Relaxed structures: P-3m1 MgO2H2(0001) on P63mc ZnO(0001)A

4 cells of MgO2H2(0001) on 4 of ZnO(0001)A, with [2-1-10] along [11-20]; the film is strained by +3.6% and +3.6% in the plane and −1.1% along its normal. The learned potential PET-MAD placed the film on the substrate, for up to three pairs of terminations. DFT then relaxed up to 6 Å on each side of the interface, with the rest of the substrate held and the rest of the film rigid, and the same atoms of each slab alone.

The interface (32 H, 16 Mg, 68 O and 36 Zn atoms), relaxed in r2SCAN+rVV10:
152
Lattice="6.4641 0 0 -3.232 5.5981 0 0 0 53.76" pbc="T T F"
Zn -1.614 2.807 6.549
O 4.848 1.047 7.377
O -0.098 3.687 7.383
O 3.324 3.684 7.383
O 1.618 0.937 7.462
Zn 1.617 4.67 7.783
Zn 0.111 1.802 8.153
Zn 3.121 1.805 8.155
Zn -1.62 4.796 8.162
O 1.618 4.664 9.857
O -0.006 1.868 10.098
O 3.228 1.867 10.103
O -1.617 4.662 10.104
Zn 4.846 0.889 10.648
Zn 1.614 0.933 10.692
Zn 0.039 3.752 10.651
Zn 3.193 3.751 10.653
O 1.616 0.933 12.635
O 4.848 0.933 12.635
O 0 3.732 12.635
O 3.232 3.732 12.635
Zn 0 1.866 13.26
Zn 3.232 1.866 13.26
Zn -1.616 4.665 13.26
Zn 1.616 4.665 13.26
O 0 1.866 15.236
O 3.232 1.866 15.236
O -1.616 4.665 15.236
O 1.616 4.665 15.236
Zn 1.616 0.933 15.861
Zn 4.848 0.933 15.861
Zn 0 3.732 15.861
Zn 3.232 3.732 15.861
O 1.616 0.933 17.837
O 4.848 0.933 17.837
O 0 3.732 17.837
O 3.232 3.732 17.837
Zn 0 1.866 18.462
Zn 3.232 1.866 18.462
Zn -1.616 4.665 18.462
Zn 1.616 4.665 18.462
O 0 1.866 20.438
O 3.232 1.866 20.438
O -1.616 4.665 20.438
O 1.616 4.665 20.438
Zn 1.616 0.933 21.063
Zn 4.848 0.933 21.063
Zn 0 3.732 21.063
Zn 3.232 3.732 21.063
O 1.616 0.933 23.039
O 4.848 0.933 23.039
O 0 3.732 23.039
O 3.232 3.732 23.039
Zn 0 1.866 23.664
Zn 3.232 1.866 23.664
Zn -1.616 4.665 23.664
Zn 1.616 4.665 23.664
O 3.294 1.804 25.631
O 0.022 1.951 25.631
O -1.7 4.642 25.631
O 1.616 4.666 25.62
Zn 1.616 0.933 26.12
Zn 4.951 0.897 26.315
Zn 3.149 3.662 26.315
Zn -0.02 3.839 26.314
O 1.615 0.932 28.118
O 5.135 0.984 28.264
O 3.13 3.459 28.264
O -0.186 3.957 28.263
Zn 3.37 1.553 28.564
Zn 0.202 2.143 28.566
Zn -1.956 4.7 28.569
H 5.944 0.055 29.688
H 4.847 2.793 29.738
H 1.924 3.222 29.688
H 0.214 5.121 29.688
O 3.287 0.018 30.524
O 1.573 2.836 30.523
O 3.222 5.541 30.523
O -1.616 2.798 30.701
Mg 1.616 0.933 31.482
Mg 4.855 0.92 31.632
Mg 0.007 3.744 31.631
Mg 3.218 3.731 31.631
O 3.206 1.838 32.593
O 0.037 1.857 32.593
O -1.627 4.7 32.593
O 1.616 4.665 32.657
H 0.095 1.829 33.552
H 3.153 1.803 33.553
H 1.617 4.665 33.619
H -1.631 4.763 33.553
H -1.615 2.797 34.174
H 1.623 2.814 34.174
H 0.01 5.583 34.174
H 3.216 5.595 34.174
O -1.615 2.798 35.137
O 1.617 2.798 35.137
O -3.232 5.597 35.137
O 0 5.597 35.137
Mg 1.616 0.932 36.148
Mg 4.848 0.932 36.148
Mg 0 3.731 36.148
Mg 3.232 3.731 36.148
O 0 1.865 37.16
O 3.232 1.865 37.16
O -1.616 4.664 37.16
O 1.616 4.664 37.16
H 0 1.865 38.126
H 3.232 1.865 38.126
H -1.616 4.664 38.126
H 1.616 4.664 38.126
H 1.616 2.797 38.692
H 4.848 2.797 38.692
H 0 5.596 38.692
H 3.232 5.596 38.692
O -1.615 2.798 39.658
O 1.617 2.798 39.658
O -3.232 5.597 39.658
O 0 5.597 39.658
Mg 1.616 0.932 40.67
Mg 4.848 0.932 40.67
Mg 0 3.731 40.67
Mg 3.232 3.731 40.67
O 0 1.865 41.681
O 3.232 1.865 41.681
O -1.616 4.664 41.681
O 1.616 4.664 41.681
H 0 1.865 42.648
H 3.232 1.865 42.648
H -1.616 4.664 42.648
H 1.616 4.664 42.648
H -1.613 2.794 43.274
H 1.62 2.794 43.274
H -3.229 5.593 43.274
H 0.004 5.593 43.274
O -1.608 2.793 44.234
O 1.624 2.793 44.234
O -3.224 5.592 44.234
O 0.008 5.592 44.234
Mg 1.621 0.928 45.254
Mg 4.854 0.928 45.254
Mg 0.005 3.727 45.254
Mg 3.237 3.727 45.254
O 0.006 1.861 46.249
O 3.238 1.861 46.249
O -1.61 4.66 46.249
O 1.622 4.66 46.249
H 0.009 1.855 47.205
H 3.241 1.855 47.205
H -1.607 4.654 47.205
H 1.625 4.654 47.205

The strained slab of P-3m1 MgO2H2(0001) alone (32 H, 16 Mg and 32 O atoms), relaxed in r2SCAN+rVV10:
80
Lattice="6.4641 0 0 -3.232 5.5981 0 0 0 30.72" pbc="T T F"
H -1.614 2.798 6.565
H 1.618 2.798 6.565
H -3.23 5.597 6.565
H 0.002 5.597 6.565
O 0.002 0 7.523
O 3.234 0 7.523
O -1.614 2.799 7.523
O 1.618 2.799 7.523
Mg 1.618 0.934 8.528
Mg 4.85 0.934 8.528
Mg 0.002 3.733 8.528
Mg 3.234 3.733 8.528
O 0.002 1.867 9.544
O 3.234 1.867 9.544
O -1.614 4.665 9.544
O 1.618 4.665 9.544
H 0.002 1.866 10.507
H 3.234 1.866 10.507
H -1.614 4.665 10.507
H 1.618 4.665 10.507
H -1.613 2.797 11.125
H 1.619 2.797 11.125
H -3.229 5.596 11.125
H 0.003 5.596 11.125
O -1.612 2.797 12.088
O 1.62 2.797 12.088
O -3.228 5.596 12.088
O 0.004 5.596 12.088
Mg 1.62 0.931 13.099
Mg 4.852 0.931 13.099
Mg 0.004 3.73 13.099
Mg 3.236 3.73 13.099
O 0.004 1.864 14.111
O 3.236 1.864 14.111
O -1.612 4.663 14.111
O 1.62 4.663 14.111
H 0.003 1.864 15.077
H 3.236 1.864 15.077
H -1.613 4.663 15.077
H 1.619 4.663 15.077
H -1.613 2.796 15.643
H 1.619 2.796 15.643
H -3.229 5.595 15.643
H 0.003 5.595 15.643
O -1.612 2.797 16.609
O 1.62 2.797 16.609
O -3.228 5.596 16.609
O 0.004 5.596 16.609
Mg 1.62 0.931 17.621
Mg 4.852 0.931 17.621
Mg 0.004 3.73 17.621
Mg 3.236 3.73 17.621
O 0.004 1.864 18.632
O 3.236 1.864 18.632
O -1.612 4.663 18.632
O 1.62 4.663 18.632
H 0.003 1.864 19.599
H 3.236 1.864 19.599
H -1.613 4.663 19.599
H 1.619 4.663 19.599
H -1.609 2.792 20.225
H 1.623 2.792 20.225
H -3.225 5.591 20.225
H 0.007 5.591 20.225
O -1.604 2.792 21.185
O 1.628 2.792 21.185
O -3.22 5.591 21.185
O 0.012 5.591 21.185
Mg 1.625 0.927 22.205
Mg 4.857 0.927 22.205
Mg 0.009 3.726 22.205
Mg 3.241 3.726 22.205
O 0.01 1.86 23.199
O 3.242 1.86 23.199
O -1.606 4.659 23.199
O 1.626 4.659 23.199
H 0.013 1.854 24.156
H 3.245 1.854 24.156
H -1.603 4.653 24.156
H 1.629 4.653 24.156

The interface (32 H, 16 Mg, 68 O and 36 Zn atoms), relaxed in r2SCAN+rVV10:
152
Lattice="6.4641 0 0 -3.232 5.5981 0 0 0 56" pbc="T T F"
O 1.612 0.902 7.44
O -0.032 3.749 7.446
O 3.259 3.75 7.444
Zn -1.618 4.667 7.949
Zn 0.236 2.005 8.022
Zn 2.99 2.005 8.018
Zn 1.613 4.393 8.012
O -0.012 1.861 9.961
O 3.242 1.861 9.957
O -1.617 4.666 9.998
O 1.615 4.678 9.954
Zn 1.615 0.912 10.597
Zn 4.846 0.931 10.6
Zn -0.019 3.743 10.596
Zn 3.249 3.742 10.596
O 1.616 0.933 12.567
O 4.848 0.933 12.567
O 0 3.732 12.567
O 3.232 3.732 12.567
Zn 0 1.866 13.192
Zn 3.232 1.866 13.192
Zn -1.616 4.665 13.192
Zn 1.616 4.665 13.192
O 0 1.866 15.168
O 3.232 1.866 15.168
O -1.616 4.665 15.168
O 1.616 4.665 15.168
Zn 1.616 0.933 15.793
Zn 4.848 0.933 15.793
Zn 0 3.732 15.793
Zn 3.232 3.732 15.793
O 1.616 0.933 17.769
O 4.848 0.933 17.769
O 0 3.732 17.769
O 3.232 3.732 17.769
Zn 0 1.866 18.394
Zn 3.232 1.866 18.394
Zn -1.616 4.665 18.394
Zn 1.616 4.665 18.394
O 0 1.866 20.37
O 3.232 1.866 20.37
O -1.616 4.665 20.37
O 1.616 4.665 20.37
Zn 1.616 0.933 20.995
Zn 4.848 0.933 20.995
Zn 0 3.732 20.995
Zn 3.232 3.732 20.995
O 1.616 0.933 22.971
O 4.848 0.933 22.971
O 0 3.732 22.971
O 3.232 3.732 22.971
Zn 0 1.866 23.596
Zn 3.232 1.866 23.596
Zn -1.616 4.665 23.596
Zn 1.616 4.665 23.596
O 1.621 4.662 25.528
O 0.051 1.837 25.577
O 3.191 1.837 25.577
O -1.611 4.715 25.577
Zn 4.853 0.943 26.112
Zn -0.007 3.723 26.111
Zn 3.248 3.722 26.113
Zn 1.621 0.93 26.407
O 4.857 0.882 28.054
O 3.202 3.75 28.056
O 0.049 3.75 28.054
O 1.625 0.928 28.5
Zn 1.625 4.66 28.474
Zn -0.125 1.939 28.891
Zn 3.378 1.939 28.893
Zn -1.606 4.504 28.893
O -1.604 2.793 29.905
H 1.639 0.926 30.91
H 4.873 1.389 31.108
H -0.375 3.493 31.106
H 3.663 3.489 31.111
O 1.647 0.924 31.87
O 4.879 0.929 31.958
O 0.025 3.72 31.956
O 3.267 3.721 31.961
Mg 1.647 2.798 32.902
Mg -3.209 5.585 32.902
Mg 0.037 5.585 32.901
Mg -1.586 2.79 33.083
O 1.645 4.656 33.919
O 0.057 1.842 33.98
O 3.235 1.841 33.981
O -1.585 4.687 33.981
H 0.106 1.814 34.941
H 3.189 1.812 34.942
H -1.584 4.742 34.941
H 1.645 4.656 34.881
H 1.648 0.923 35.529
H 4.88 0.933 35.528
H 0.023 3.716 35.528
H 3.273 3.717 35.528
O 1.648 0.923 36.491
O 4.88 0.923 36.491
O 0.032 3.722 36.491
O 3.264 3.722 36.491
Mg -1.584 2.789 37.502
Mg 1.648 2.789 37.502
Mg -3.2 5.588 37.502
Mg 0.032 5.588 37.502
O 0.032 1.856 38.514
O 3.264 1.856 38.514
O -1.584 4.655 38.514
O 1.648 4.655 38.514
H 0.032 1.855 39.48
H 3.264 1.855 39.48
H -1.584 4.654 39.48
H 1.648 4.654 39.48
H 1.649 0.922 40.046
H 4.881 0.922 40.046
H 0.033 3.721 40.046
H 3.265 3.721 40.046
O 1.648 0.923 41.013
O 4.88 0.923 41.013
O 0.032 3.722 41.013
O 3.264 3.722 41.013
Mg -1.584 2.789 42.024
Mg 1.648 2.789 42.024
Mg -3.2 5.588 42.024
Mg 0.032 5.588 42.024
O 0.032 1.856 43.035
O 3.264 1.856 43.035
O -1.584 4.655 43.035
O 1.648 4.655 43.035
H 0.032 1.855 44.002
H 3.264 1.855 44.002
H -1.584 4.654 44.002
H 1.648 4.654 44.002
H 1.654 0.923 44.628
H 4.886 0.923 44.628
H 0.038 3.722 44.628
H 3.27 3.722 44.628
O 1.657 0.927 45.588
O 4.889 0.927 45.588
O 0.041 3.726 45.588
O 3.273 3.726 45.588
Mg -1.577 2.791 46.608
Mg 1.655 2.791 46.608
Mg -3.194 5.59 46.608
Mg 0.038 5.59 46.608
O 0.039 1.859 47.603
O 3.271 1.859 47.603
O -1.577 4.658 47.603
O 1.655 4.658 47.603
H 0.045 1.858 48.559
H 3.277 1.858 48.559
H -1.571 4.657 48.559
H 1.661 4.657 48.559
